Relaxed point defects in Sn3CaO7 (P-1)

Each is one defect in a periodic cell, named by the atoms that it adds and removes. Nearby atoms may have rearranged, and its site needn't be the most stable one. Unless it was free, the lattice is the bulk crystal's, which may come from another functional.

One O vacancy (Ca8O55Sn24, charge +2), loosely relaxed in r2SCAN:
87
Lattice="-6.801 4.3399 -6.4009 7.8514 -2.833 -6.4886 -2.0956 -9.8023 -6.4403" pbc="T T T"
O -0.989 -7.89 -16.817
Sn 0.466 -8.416 -15.562
O -2.861 -5.929 -15.402
Ca -0.931 -5.005 -15.44
O 0.716 -6.454 -14.964
O -5.404 -6.438 -14.856
O 2.412 -8.543 -14.58
O 0.101 -1.455 -14.542
O -0.703 -8.925 -13.937
Sn 2.405 -6.624 -13.777
Sn 3.599 -10.096 -13.726
Sn -3.694 -6.585 -13.683
Sn 1.221 -3.075 -13.72
O -0.642 -3.845 -13.549
O 4.854 -11.661 -13.166
O 2.408 -4.615 -13.002
O -3.709 -4.594 -12.898
O -1.817 -6.465 -12.772
O -1.233 -0.032 -12.384
O -4.904 -7.177 -12.179
O 1.248 -7.12 -12.235
Sn -0.556 -7.96 -12.055
Sn -1.797 -4.473 -12.027
Sn -7.988 -4.392 -12.033
Sn -3 -0.939 -11.97
O 3.765 -9.179 -11.845
O -4.795 -2.087 -11.813
O 1.413 -2.136 -11.849
O 0.577 -9.611 -11.237
O -1.798 -2.526 -11.19
O -0.071 -4.635 -10.885
O -6.302 -4.536 -10.82
Ca -4.588 -5.887 -10.362
O 3.704 -5.231 -10.394
Ca -0.808 0.923 -10.389
Sn 2.514 -9.716 -10.265
Ca 1.635 -6.01 -10.326
O -2.612 -5.081 -10.278
Sn 0.172 -2.696 -10.26
O 5.539 -7.274 -10.157
Sn -6.023 -2.566 -10.236
O -0.743 -7.371 -10.083
O 3.052 -0.308 -10.15
O -3.046 -0.279 -10.021
O 2.051 -8.032 -9.231
O -4.14 -7.876 -9.212
O -0.311 -1.02 -9.213
O -6.482 -0.881 -9.19
O 1.646 -3.306 -9.058
Ca -0.31 -9.393 -8.991
Sn -1.184 -5.686 -9.046
O -4.574 -3.132 -8.996
Ca 3.538 -2.28 -8.995
Sn -3.536 1.416 -9.017
Sn 4.908 -5.838 -8.915
Ca -2.585 -2.274 -8.868
O 5.245 -3.805 -8.779
O -0.902 -3.707 -8.518
O 0.747 -5.787 -8.078
O -1.596 1.246 -8.056
O -2.456 -6.128 -7.469
O 3.643 -6.247 -7.446
Sn 6.849 -3.828 -7.435
O -4.76 0.853 -7.417
Sn 1.862 -7.433 -7.262
Sn 0.766 -3.832 -7.287
Sn -0.348 -0.313 -7.293
O 0.04 -8.241 -7.114
O 3.948 -1.249 -7.077
O -2.024 -1.357 -6.772
O 0.86 -1.822 -6.564
O -3.561 -3.664 -6.385
O -5.92 3.407 -6.425
O 2.621 -3.758 -6.337
O -0.525 -4.248 -5.808
Sn -3.625 -1.673 -5.667
Sn -2.307 -5.161 -5.625
Sn 2.702 -1.761 -5.599
Sn -4.703 1.931 -5.619
O -0.273 0.678 -5.449
O -1.167 -6.785 -4.807
O -3.411 0.179 -4.769
O 4.374 -1.889 -4.372
Ca -0.138 -3.225 -3.878
O 1.827 -2.378 -3.867
Sn -1.539 0.415 -3.905
O -0.183 -0.552 -2.838

One Ca vacancy (Ca7O56Sn24, charge -2), loosely relaxed in r2SCAN:
87
Lattice="-6.801 4.3399 -6.4009 7.8514 -2.833 -6.4886 -2.0956 -9.8023 -6.4403" pbc="T T T"
O -0.919 -7.919 -16.763
Sn 0.512 -8.453 -15.496
O -2.861 -5.983 -15.472
Ca -0.9 -5.044 -15.399
O 0.739 -6.514 -14.915
O -5.42 -6.419 -14.922
O 2.473 -8.547 -14.553
O 0.101 -1.469 -14.443
O -0.76 -8.912 -13.928
Sn 1.269 -3.072 -13.797
Sn 3.623 -10.181 -13.739
Sn -3.735 -6.568 -13.735
Sn 2.445 -6.585 -13.749
O -0.536 -3.957 -13.494
O 4.848 -11.683 -12.966
O -3.648 -4.564 -13.002
O 2.51 -4.593 -13.001
O -1.857 -6.471 -12.785
O 1.215 -7.112 -12.251
O -4.96 -7.077 -12.236
O -1.149 -0.022 -12.227
Sn -0.607 -7.962 -12.056
Sn -2.953 -0.893 -12.089
Sn -1.789 -4.472 -12.041
Sn -7.908 -4.439 -11.996
O 3.753 -9.21 -11.896
O 1.402 -2.151 -11.858
O -4.723 -2.089 -11.84
O 0.55 -9.57 -11.259
O -1.796 -2.522 -11.235
O -6.224 -4.554 -10.782
O -0.105 -4.614 -10.824
Sn 2.523 -9.703 -10.329
Ca -4.578 -6.032 -10.315
Ca 1.614 -6.007 -10.343
O -2.646 -5.088 -10.309
O 3.572 -5.139 -10.307
Sn 0.157 -2.639 -10.275
Sn -5.992 -2.55 -10.272
Ca -0.818 1.063 -10.319
O 5.205 -7.516 -10.115
O -0.727 -7.296 -10.104
O 3.088 -0.333 -10.084
O -3.094 -0.23 -10.116
O 2.007 -8.052 -9.268
O -4.136 -8.022 -9.208
Sn 5.154 -5.735 -9.201
O -6.577 -1.007 -9.168
O -0.349 -0.957 -9.249
Sn -3.688 1.441 -9.104
Ca -0.227 -9.276 -9.002
Sn -1.2 -5.631 -9.043
O 1.572 -3.24 -9.027
O -4.564 -3.137 -9.003
Ca -2.624 -2.2 -8.988
Ca 3.54 -2.358 -8.948
O 5.248 -3.756 -8.539
O -0.974 -3.663 -8.495
O 0.753 -5.756 -8.11
O -1.642 1.299 -8.086
O -2.432 -6.167 -7.47
O 3.753 -6.205 -7.546
O -4.782 0.895 -7.443
Sn 1.957 -7.359 -7.32
Sn 6.909 -3.874 -7.304
Sn -0.455 -0.288 -7.276
Sn 0.704 -3.796 -7.243
O 0.142 -8.229 -7.065
O -2.254 -1.157 -7.064
O 3.884 -1.204 -7.065
O 0.825 -1.773 -6.677
O 2.624 -3.719 -6.411
O -3.533 -3.69 -6.335
O -5.869 3.368 -6.281
O -0.473 -4.381 -5.785
Sn -2.262 -5.173 -5.57
Sn -3.459 -1.707 -5.566
Sn 2.588 -1.742 -5.593
Sn -4.66 1.834 -5.559
O -0.304 0.652 -5.391
O -1.145 -6.85 -4.785
O -3.489 0.245 -4.756
O -1.748 -1.868 -4.395
O 4.312 -1.863 -4.42
O 1.671 -2.336 -3.914
Sn -1.509 0.071 -3.793
O -0.085 -0.292 -2.473

One Ca vacancy (Ca7O56Sn24, charge -1, atomic moments summing to 0.8 μB), loosely relaxed in r2SCAN:
87
Lattice="-6.801 4.3399 -6.4009 7.8514 -2.833 -6.4886 -2.0956 -9.8023 -6.4403" pbc="T T T"
O -0.913 -7.914 -16.752
Sn 0.524 -8.461 -15.491
O -2.905 -6.004 -15.498
Ca -0.918 -5.075 -15.396
O 0.725 -6.53 -14.88
O -5.49 -6.432 -14.936
O 2.492 -8.559 -14.559
O 0.105 -1.484 -14.437
O -0.751 -8.932 -13.923
Sn 3.666 -10.175 -13.766
Sn 1.26 -3.094 -13.793
Sn 2.439 -6.602 -13.738
Sn -3.757 -6.537 -13.738
O -0.545 -3.965 -13.499
O 4.895 -11.688 -13.024
O 2.49 -4.612 -12.978
O -3.645 -4.543 -13.022
O -1.873 -6.461 -12.794
O -4.972 -7.065 -12.253
O 1.224 -7.176 -12.229
O -1.15 0.009 -12.235
Sn -0.632 -7.956 -12.062
Sn -2.939 -0.888 -12.088
Sn -1.793 -4.459 -12.04
Sn -7.893 -4.439 -11.98
O 3.747 -9.246 -11.897
O 1.407 -2.151 -11.856
O -4.707 -2.075 -11.833
O 0.478 -9.629 -11.223
O -1.79 -2.5 -11.237
O -0.107 -4.591 -10.816
O -6.216 -4.549 -10.763
Ca 1.62 -5.989 -10.361
Sn 2.49 -9.695 -10.345
Ca -4.571 -6.043 -10.324
O 3.583 -5.109 -10.289
O -2.658 -5.05 -10.308
Sn 0.161 -2.614 -10.273
Sn -5.986 -2.541 -10.272
Ca -0.815 1.099 -10.332
O 5.201 -7.528 -10.105
O -0.746 -7.272 -10.119
O 3.109 -0.338 -10.082
O -3.153 -0.214 -10.107
O 1.985 -8.052 -9.27
O -0.364 -0.933 -9.257
O -4.063 -8.034 -9.223
Sn 5.173 -5.741 -9.206
O -6.568 -0.996 -9.174
Sn -1.205 -5.606 -9.055
O 1.566 -3.205 -8.998
O -4.578 -3.131 -8.984
Ca 3.565 -2.384 -8.996
Ca -2.637 -2.213 -8.994
Sn -3.631 1.417 -9.032
Ca -0.236 -9.172 -8.948
O 5.298 -3.745 -8.553
O -0.981 -3.65 -8.477
O 0.757 -5.739 -8.119
O -1.643 1.317 -8.086
O -2.412 -6.151 -7.467
O 3.752 -6.169 -7.549
O -4.793 0.893 -7.448
Sn 1.967 -7.325 -7.319
Sn 6.948 -3.894 -7.311
Sn -0.46 -0.282 -7.285
Sn 0.686 -3.795 -7.235
O 3.927 -1.213 -7.108
O -2.263 -1.147 -7.077
O 0.166 -8.195 -7.024
O 0.811 -1.771 -6.644
O -3.54 -3.701 -6.312
O 2.596 -3.701 -6.345
O -5.852 3.37 -6.269
O -0.458 -4.372 -5.752
Sn 2.615 -1.709 -5.684
Sn -2.251 -5.176 -5.553
Sn -3.463 -1.711 -5.574
Sn -4.657 1.827 -5.556
O -0.313 0.653 -5.405
O -1.147 -6.853 -4.775
O -3.465 0.244 -4.773
O -1.748 -1.889 -4.406
O 4.218 -1.888 -4.403
O 1.589 -2.466 -3.933
Sn -1.478 0.051 -3.797
O -0.001 -0.428 -2.545

One Sn vacancy (Ca8O56Sn23, charge -4), loosely relaxed in r2SCAN:
87
Lattice="-6.801 4.3399 -6.4009 7.8514 -2.833 -6.4886 -2.0956 -9.8023 -6.4403" pbc="T T T"
O -1.087 -7.841 -16.719
Sn 0.423 -8.479 -15.559
Ca -0.534 -5.068 -15.589
O -2.761 -5.796 -15.386
O -5.365 -6.386 -14.895
O 0.501 -6.729 -14.568
O 2.311 -8.708 -14.489
O 0.154 -1.396 -14.549
O -0.759 -9.064 -13.897
Sn 3.563 -10.196 -13.784
Sn 2.364 -6.647 -13.778
Sn -3.668 -6.513 -13.691
Sn 1.316 -3.073 -13.696
O -0.547 -3.908 -13.582
O 4.839 -11.657 -13.058
O -3.621 -4.543 -12.964
O 2.513 -4.624 -12.945
O -1.822 -6.489 -12.745
O -1.166 -0.032 -12.315
O -4.891 -6.989 -12.153
Sn -0.537 -7.972 -12.119
O 1.324 -7.2 -12.125
Sn -1.724 -4.454 -12.113
Sn -2.966 -0.901 -12.103
O 3.632 -9.199 -11.929
Sn -7.933 -4.351 -11.919
O 1.403 -2.117 -11.857
O -4.593 -2.036 -11.918
O -1.74 -2.502 -11.263
O 0.549 -9.617 -11.225
O -0.029 -4.593 -10.883
O -6.441 -4.844 -10.713
O -2.551 -5.052 -10.401
Ca -0.842 0.958 -10.367
Sn 2.571 -9.692 -10.257
Ca 1.641 -6 -10.327
O 3.569 -5.029 -10.29
Sn 0.14 -2.623 -10.28
O 5.488 -7.354 -10.158
Ca -4.563 -5.685 -10.177
O -0.711 -7.305 -10.128
O 2.845 -0.477 -10.058
O -3.027 -0.186 -10.106
O -4.178 -7.957 -9.273
O 2.01 -8.025 -9.214
O -0.293 -0.952 -9.233
Sn 5.049 -5.686 -9.121
Sn -1.199 -5.628 -9.093
Ca -2.856 -2.301 -9.112
Ca -0.205 -9.227 -8.959
O 1.569 -3.224 -9.032
Ca 3.534 -2.374 -9.025
O -6.382 -0.902 -9.024
Sn -3.552 1.444 -9.012
O -4.482 -3.603 -8.923
O 5.272 -3.691 -8.577
O -0.99 -3.634 -8.563
O 0.721 -5.744 -8.132
O -1.594 1.333 -8.065
O 3.782 -6.175 -7.614
O -2.536 -6.111 -7.593
Sn 6.936 -3.815 -7.35
O -4.711 0.987 -7.383
Sn 0.698 -3.808 -7.309
Sn -0.463 -0.336 -7.274
Sn 1.937 -7.353 -7.228
O 3.909 -1.366 -7.07
O -2.282 -1.21 -7.145
O 0.133 -8.221 -7.027
O 0.759 -1.844 -6.532
O 2.578 -3.707 -6.382
O -5.893 3.419 -6.295
O -3.6 -3.699 -6.201
O -0.584 -4.343 -5.911
Sn -2.392 -5.22 -5.653
Sn -3.454 -1.71 -5.592
Sn 2.64 -1.745 -5.587
Sn -4.618 1.961 -5.528
O -0.309 0.653 -5.422
O -1.475 -6.82 -4.943
O -3.446 0.264 -4.812
O 4.349 -1.854 -4.365
O -1.714 -1.829 -4.407
Ca -0.078 -3.53 -3.921
O 1.782 -2.371 -3.857
Sn -1.521 0.17 -3.838
O -0.061 -0.299 -2.575

One Sn vacancy (Ca8O56Sn23, charge -3, atomic moments summing to 0.9 μB), loosely relaxed in r2SCAN:
87
Lattice="-6.801 4.3399 -6.4009 7.8514 -2.833 -6.4886 -2.0956 -9.8023 -6.4403" pbc="T T T"
O -1.027 -7.785 -16.657
Ca -0.58 -5.19 -15.586
Sn 0.485 -8.487 -15.529
O -2.807 -5.761 -15.409
O -5.405 -6.395 -14.936
O 2.523 -8.528 -14.59
O 0.202 -1.467 -14.546
O 0.433 -6.804 -14.402
O -0.746 -9.082 -13.891
Sn 3.629 -10.164 -13.79
Sn 2.312 -6.608 -13.666
Sn -3.704 -6.515 -13.744
O -0.579 -3.969 -13.566
Sn 1.282 -3.136 -13.634
O 4.872 -11.665 -13.053
O -3.694 -4.562 -12.936
O -1.922 -6.472 -12.666
O 2.432 -4.633 -12.737
O -4.935 -7.104 -12.256
O -1.133 -0.029 -12.323
Sn -0.557 -7.943 -12.139
Sn -1.818 -4.424 -12.084
Sn -2.944 -0.869 -12.126
O 1.346 -7.244 -12.019
O 3.655 -9.157 -11.938
Sn -7.876 -4.367 -11.885
O -4.602 -1.963 -11.944
O 1.371 -2.117 -11.839
O -1.743 -2.475 -11.279
O 0.514 -9.608 -11.216
O -0.145 -4.617 -10.864
O -6.362 -4.806 -10.641
Ca -4.562 -5.966 -10.372
Ca -0.801 1.01 -10.396
Sn 2.53 -9.644 -10.296
Ca 1.629 -5.902 -10.297
O 3.647 -5.202 -10.336
O -2.711 -4.834 -10.26
Sn 0.119 -2.624 -10.265
O 5.564 -7.405 -10.16
O -0.823 -7.275 -10.146
O -2.991 -0.197 -10.117
O 2.955 -0.466 -10.046
O -4.138 -8.014 -9.26
O -0.246 -0.925 -9.257
O 1.976 -7.995 -9.215
Sn 5.095 -5.75 -9.109
Sn -1.237 -5.58 -9.12
O 1.597 -3.319 -9.114
Ca -2.862 -2.329 -9.133
Ca -0.22 -9.164 -8.965
Ca 3.551 -2.388 -8.959
O -6.359 -1.066 -8.959
Sn -3.553 1.428 -9.031
O -4.952 -2.834 -8.832
O 5.298 -3.746 -8.587
O -0.967 -3.588 -8.552
O 0.685 -5.749 -8.127
O -1.584 1.339 -8.11
O 3.815 -6.21 -7.606
O -2.481 -6.122 -7.579
Sn 6.972 -3.838 -7.35
O -4.749 0.919 -7.406
Sn 0.735 -3.814 -7.327
Sn -0.461 -0.338 -7.293
Sn 1.927 -7.329 -7.228
O -2.293 -1.197 -7.175
O 3.898 -1.187 -7.107
O 0.163 -8.256 -6.998
O 0.795 -1.847 -6.595
O 2.667 -3.655 -6.489
O -3.546 -3.694 -6.388
O -5.893 3.391 -6.23
O -0.554 -4.328 -5.918
Sn -2.353 -5.22 -5.658
Sn -3.423 -1.737 -5.6
Sn 2.654 -1.713 -5.621
Sn -4.653 1.873 -5.534
O -0.319 0.633 -5.434
O -1.437 -6.827 -4.946
O -3.463 0.206 -4.773
O -1.668 -1.877 -4.434
O 4.36 -1.822 -4.41
Ca -0.039 -3.614 -3.905
O 1.804 -2.452 -3.928
Sn -1.495 0.099 -3.836
O -0.023 -0.365 -2.577

One interstitial O atom (Ca8O57Sn24, charge -2), loosely relaxed in r2SCAN:
89
Lattice="-6.801 4.3399 -6.4009 7.8514 -2.833 -6.4886 -2.0956 -9.8023 -6.4403" pbc="T T T"
O -0.941 -7.955 -16.782
Sn 0.485 -8.448 -15.478
O -2.767 -6.079 -15.492
Ca -0.851 -5.028 -15.443
O -5.32 -6.491 -14.925
O 0.535 -6.605 -14.703
O 2.493 -8.495 -14.607
O 0.12 -1.466 -14.548
O -0.733 -9.051 -13.885
Sn 3.634 -10.144 -13.8
Sn 2.326 -6.544 -13.768
Sn -3.616 -6.68 -13.73
Sn 1.231 -3.091 -13.697
O -0.579 -3.954 -13.491
O -3.523 -4.711 -13.138
O 4.866 -11.67 -13.03
O 2.435 -4.589 -12.931
O -1.831 -6.557 -12.668
O -4.942 -7.106 -12.261
O -1.192 -0.119 -12.276
O 1.267 -7.222 -12.181
Sn -0.566 -8.044 -12.032
Sn -1.798 -4.482 -12.006
Sn -7.914 -4.414 -11.969
Sn -3.093 -0.905 -12.036
O 3.738 -9.249 -11.886
O -4.23 -2.706 -11.764
O 1.408 -2.158 -11.81
O 0.585 -9.664 -11.208
O -1.654 -2.564 -11.184
O -0.089 -4.754 -10.833
O -6.282 -4.415 -10.698
Sn -5.861 -2.308 -10.507
Ca -4.63 -5.952 -10.378
Sn 2.564 -9.811 -10.285
Ca 1.617 -6.103 -10.299
O 3.534 -5.147 -10.343
O -2.67 -5.045 -10.251
Ca -0.77 0.866 -10.335
Sn 0.191 -2.772 -10.202
O 5.329 -7.406 -10.119
O 3.114 -0.301 -10.101
O -0.736 -7.411 -10.049
O -3.002 -0.318 -10.043
O 2.063 -8.135 -9.261
O -4.112 -7.973 -9.26
O -0.227 -1.055 -9.175
Sn -1.189 -5.702 -9.063
Sn 4.985 -5.696 -9.096
O -6.625 -0.96 -9.122
Ca -0.217 -9.399 -8.955
O 1.612 -3.381 -8.966
O -4.724 -2.948 -8.973
Ca -2.632 -2.418 -8.994
Sn -3.537 1.349 -9.021
Ca 3.495 -2.341 -8.919
O -0.877 -3.763 -8.52
O 5.226 -3.713 -8.55
O -1.574 1.201 -8.069
O 0.758 -5.891 -8.025
O 3.699 -6.2 -7.56
O -2.453 -6.18 -7.494
O -4.791 0.883 -7.442
Sn 2.027 -7.515 -7.308
Sn 6.883 -3.87 -7.3
Sn -0.41 -0.438 -7.232
Sn 0.792 -3.989 -7.12
O -2.265 -1.231 -7.093
O 3.899 -1.093 -7.105
O 0.201 -8.344 -7.03
O 2.896 -3.59 -6.628
O 0.821 -1.931 -6.476
O -3.662 -3.696 -6.368
O -5.881 3.364 -6.293
O -0.896 -4.046 -5.974
Sn -2.427 -5.189 -5.609
Sn 2.718 -1.777 -5.622
Sn -3.485 -1.73 -5.594
Sn -4.658 1.836 -5.562
O -0.297 0.571 -5.386
O 1.375 -4.946 -5.227
O -1.145 -6.763 -4.87
O -3.499 0.223 -4.762
O 4.407 -1.958 -4.436
O -1.78 -1.85 -4.366
Ca -0.076 -3.376 -4.007
O 1.849 -2.357 -3.857
Sn -1.546 0.115 -3.799
O -0.101 -0.4 -2.533

One interstitial O atom (Ca8O57Sn24, charge -1, atomic moments summing to 0.9 μB), loosely relaxed in r2SCAN:
89
Lattice="-6.801 4.3399 -6.4009 7.8514 -2.833 -6.4886 -2.0956 -9.8023 -6.4403" pbc="T T T"
O -0.915 -7.966 -16.797
Sn 0.491 -8.459 -15.48
O -2.793 -6.055 -15.464
Ca -0.878 -5.02 -15.407
O -5.344 -6.494 -14.92
O 0.581 -6.583 -14.779
O 2.482 -8.528 -14.597
O 0.13 -1.471 -14.543
O -0.737 -9.049 -13.902
Sn 3.626 -10.171 -13.796
Sn 2.341 -6.566 -13.773
Sn -3.644 -6.651 -13.715
Sn 1.247 -3.093 -13.687
O -0.559 -3.953 -13.475
O 4.892 -11.673 -13.065
O -3.572 -4.668 -13.028
O 2.437 -4.609 -12.935
O -1.826 -6.55 -12.696
O 1.241 -7.241 -12.22
O -4.926 -7.104 -12.241
O -1.05 -0.098 -12.249
Sn -2.849 -0.964 -12.057
Sn -0.58 -8.066 -12.036
Sn -1.76 -4.521 -12.004
Sn -7.911 -4.411 -11.984
O 3.703 -9.268 -11.886
O -4.336 -2.423 -11.784
O 1.424 -2.15 -11.81
O 0.57 -9.689 -11.203
O -1.658 -2.57 -11.207
O -0.06 -4.722 -10.819
O -6.254 -4.415 -10.748
Ca -4.606 -5.942 -10.367
Sn -5.936 -2.363 -10.44
Sn 2.536 -9.815 -10.275
Ca 1.62 -6.134 -10.345
O 3.519 -5.127 -10.327
Ca -0.748 0.915 -10.295
O -2.638 -5.04 -10.244
Sn 0.215 -2.748 -10.209
O -0.728 -7.395 -10.064
O 5.351 -7.399 -10.118
O -3.019 -0.334 -10.077
O 3.124 -0.294 -10.118
O -4.108 -7.981 -9.261
O 2.067 -8.132 -9.242
O -0.26 -1.053 -9.185
Sn 4.988 -5.685 -9.111
O -6.604 -0.96 -9.106
Sn -1.175 -5.704 -9.044
O 1.639 -3.306 -8.951
O -4.7 -2.998 -8.984
Ca -2.627 -2.402 -8.999
Ca 3.538 -2.316 -8.982
Sn -3.524 1.331 -9.02
Ca -0.211 -9.361 -8.928
O -0.864 -3.751 -8.514
O 5.24 -3.716 -8.526
O 0.798 -5.853 -8.077
O -1.582 1.209 -8.055
O -2.454 -6.177 -7.48
O 3.784 -6.244 -7.549
O -4.777 0.869 -7.438
Sn 2.028 -7.463 -7.296
Sn 6.942 -3.865 -7.34
Sn 0.801 -3.96 -7.179
Sn -0.412 -0.439 -7.238
O -2.257 -1.252 -7.085
O 3.906 -1.182 -7.098
O 0.184 -8.252 -7.033
O 2.826 -3.747 -6.465
O 0.833 -1.942 -6.487
O -3.661 -3.714 -6.336
O -5.828 3.385 -6.341
O -0.93 -4.022 -5.981
Sn -2.454 -5.231 -5.58
Sn 2.722 -1.824 -5.607
Sn -3.497 -1.729 -5.592
Sn -4.643 1.848 -5.577
O -0.294 0.572 -5.402
O 0.839 -4.994 -5.299
O -1.226 -6.798 -4.816
O -3.486 0.228 -4.779
O 4.407 -1.967 -4.419
O -1.797 -1.845 -4.368
Ca -0.115 -3.334 -3.952
O 1.854 -2.435 -3.869
Sn -1.539 0.122 -3.82
O -0.075 -0.426 -2.594

One interstitial Ca atom (Ca9O56Sn24, charge +2), loosely relaxed in r2SCAN:
89
Lattice="-6.801 4.3399 -6.4009 7.8514 -2.833 -6.4886 -2.0956 -9.8023 -6.4403" pbc="T T T"
O -0.937 -7.856 -16.756
Sn 0.468 -8.516 -15.502
O -2.873 -5.953 -15.446
Ca -0.945 -5.024 -15.421
O 0.733 -6.533 -14.941
O -5.424 -6.39 -14.899
O 2.444 -8.59 -14.557
O 0.034 -1.498 -14.502
O -0.758 -8.986 -13.922
Sn 3.636 -10.145 -13.726
Sn 2.447 -6.672 -13.7
Sn -3.711 -6.533 -13.702
Sn 1.232 -3.114 -13.738
O -0.559 -3.977 -13.508
O 4.868 -11.683 -13.101
O -3.65 -4.568 -12.956
O 2.443 -4.64 -13.039
O -1.84 -6.49 -12.778
O 1.194 -7.192 -12.253
O -4.938 -7.129 -12.246
O -1.029 -0.044 -12.23
Sn -0.632 -8.006 -12.053
Sn -2.751 -0.975 -12.136
Sn -1.772 -4.521 -12.024
Sn -7.966 -4.446 -12.018
O 3.77 -9.203 -11.851
O 1.393 -2.138 -11.895
O -4.735 -2.212 -11.746
O 0.524 -9.624 -11.214
O -1.758 -2.548 -11.25
O -6.272 -4.717 -10.826
O -0.096 -4.608 -10.804
O 3.434 -5.105 -10.361
Sn 2.5 -9.695 -10.285
Ca -4.557 -6.057 -10.331
Ca 1.528 -6.091 -10.349
O -2.644 -5.074 -10.286
Sn 0.18 -2.628 -10.318
Ca -0.765 1.046 -10.32
O -0.748 -7.327 -10.093
O 5.454 -7.329 -10.123
Sn -6.077 -2.861 -10.128
O 3.028 -0.351 -10.127
O -3.119 -0.263 -10.148
O -4.103 -8.004 -9.199
O 2.013 -8.044 -9.222
O -6.483 -0.987 -9.208
O -0.361 -0.991 -9.243
Sn 4.841 -5.696 -9.114
Ca -0.316 -9.302 -8.961
Sn -1.213 -5.655 -9.036
O 1.586 -3.172 -9.035
Ca -2.624 -2.27 -8.996
Ca 3.539 -2.294 -9.013
Sn -3.487 1.458 -8.986
O -4.553 -3.234 -8.947
O 5.169 -3.765 -8.504
O -0.988 -3.695 -8.455
O 0.743 -5.756 -8.057
O -1.591 1.313 -8.091
O 3.693 -6.252 -7.514
O -4.816 0.9 -7.499
O -2.422 -6.138 -7.428
Sn 6.904 -3.865 -7.385
Sn 1.893 -7.414 -7.262
Sn 0.706 -3.776 -7.349
Sn -0.461 -0.337 -7.282
O 0.079 -8.226 -7.065
O 3.929 -1.23 -7.094
O -2.304 -1.134 -7.104
O 0.809 -1.829 -6.527
O -5.883 3.389 -6.374
O 2.626 -3.803 -6.346
O -3.54 -3.685 -6.293
O -0.406 -4.255 -5.695
Sn -2.267 -5.16 -5.573
Sn -3.575 -1.655 -5.631
Sn 2.695 -1.717 -5.631
Sn -4.685 1.876 -5.613
O -0.325 0.643 -5.43
O -1.118 -6.835 -4.784
O -3.56 0.279 -4.795
Ca 1.525 -4.599 -4.499
O -1.926 -1.732 -4.452
O 4.344 -1.878 -4.391
O 1.844 -2.466 -3.906
Sn -1.6 0.204 -3.892
Ca -0.281 -2.814 -3.758
O -0.139 -0.564 -2.72

One interstitial Sn atom (Ca8O56Sn25, charge +4), loosely relaxed in r2SCAN:
89
Lattice="-6.801 4.3399 -6.4009 7.8514 -2.833 -6.4886 -2.0956 -9.8023 -6.4403" pbc="T T T"
O -0.894 -7.821 -16.793
Sn 0.477 -8.421 -15.487
Ca -0.894 -5.057 -15.507
O -2.784 -6.13 -15.388
O -5.359 -6.509 -14.88
O 0.584 -6.55 -14.728
O 2.481 -8.504 -14.545
O 0.077 -1.486 -14.522
O -0.729 -8.968 -13.866
Sn 2.366 -6.533 -13.865
Sn 1.253 -3.125 -13.777
Sn 3.598 -10.179 -13.716
Sn -3.634 -6.671 -13.64
O -0.526 -4.025 -13.485
O 4.87 -11.671 -13.024
O -3.646 -4.611 -13.037
O 2.468 -4.633 -12.927
O -1.823 -6.511 -12.6
O -4.898 -7.174 -12.196
O -1.032 -0.123 -12.192
O 1.538 -7.135 -12.056
Sn -2.904 -0.876 -12.065
Sn -0.553 -8.039 -11.997
Sn -7.868 -4.414 -12.03
Sn -1.858 -4.45 -12.037
O 1.427 -2.103 -11.953
O -4.636 -2.091 -11.915
O 3.614 -9.322 -11.721
O -1.803 -2.487 -11.299
O 0.575 -9.644 -11.184
Sn 3.375 -7.441 -11.056
O -6.228 -4.421 -10.738
O -0.333 -4.424 -10.662
Sn 0.162 -2.447 -10.47
O 3.507 -5.461 -10.429
Sn -5.927 -2.403 -10.409
O 5.305 -7.413 -10.318
Ca -4.638 -5.992 -10.336
Ca 1.363 -5.578 -10.282
Ca -0.692 0.99 -10.272
O -2.736 -4.969 -10.22
Sn 2.458 -10.066 -10.138
O -0.585 -7.306 -10.073
O -3.119 -0.384 -10.075
O 3.029 -0.277 -10.14
O 2.323 -8.065 -9.41
O -4.147 -7.976 -9.197
O 1.484 -3.293 -9.167
O -0.364 -1.049 -9.182
O -6.605 -0.9 -9.233
Sn -1.316 -5.729 -9.061
Sn 5.025 -5.647 -9.046
O -4.631 -2.934 -8.985
Ca -2.536 -2.425 -9.024
Sn -3.525 1.266 -9.014
Ca -0.318 -9.453 -8.945
Ca 3.442 -2.229 -8.942
O 5.138 -3.699 -8.509
O 0.8 -5.805 -8.096
O -1.596 1.2 -8.034
O -1.17 -4.052 -7.859
O 3.769 -6.228 -7.558
O -4.778 0.833 -7.452
O -2.451 -6.307 -7.44
Sn 1.989 -7.394 -7.346
Sn 0.857 -3.857 -7.313
Sn 6.888 -3.83 -7.303
Sn -0.426 -0.36 -7.215
O 0.204 -8.276 -7.13
O -2.224 -1.293 -7.09
O 3.871 -1.139 -7.068
O 0.826 -1.874 -6.582
O 2.752 -3.702 -6.489
O -5.832 3.414 -6.39
O -3.551 -3.835 -6.266
Sn -1.762 -5.08 -5.955
Sn 2.671 -1.776 -5.617
Sn -3.499 -1.614 -5.633
Sn -4.654 1.894 -5.621
O 0.055 -4.436 -5.548
O -0.294 0.591 -5.349
O -1.084 -6.765 -4.923
O -3.582 0.219 -4.719
O 4.368 -2.098 -4.445
O -1.896 -1.852 -4.358
Ca -0.065 -3.065 -3.813
O 1.892 -2.324 -3.838
Sn -1.606 0.167 -3.804
O -0.171 -0.53 -2.618
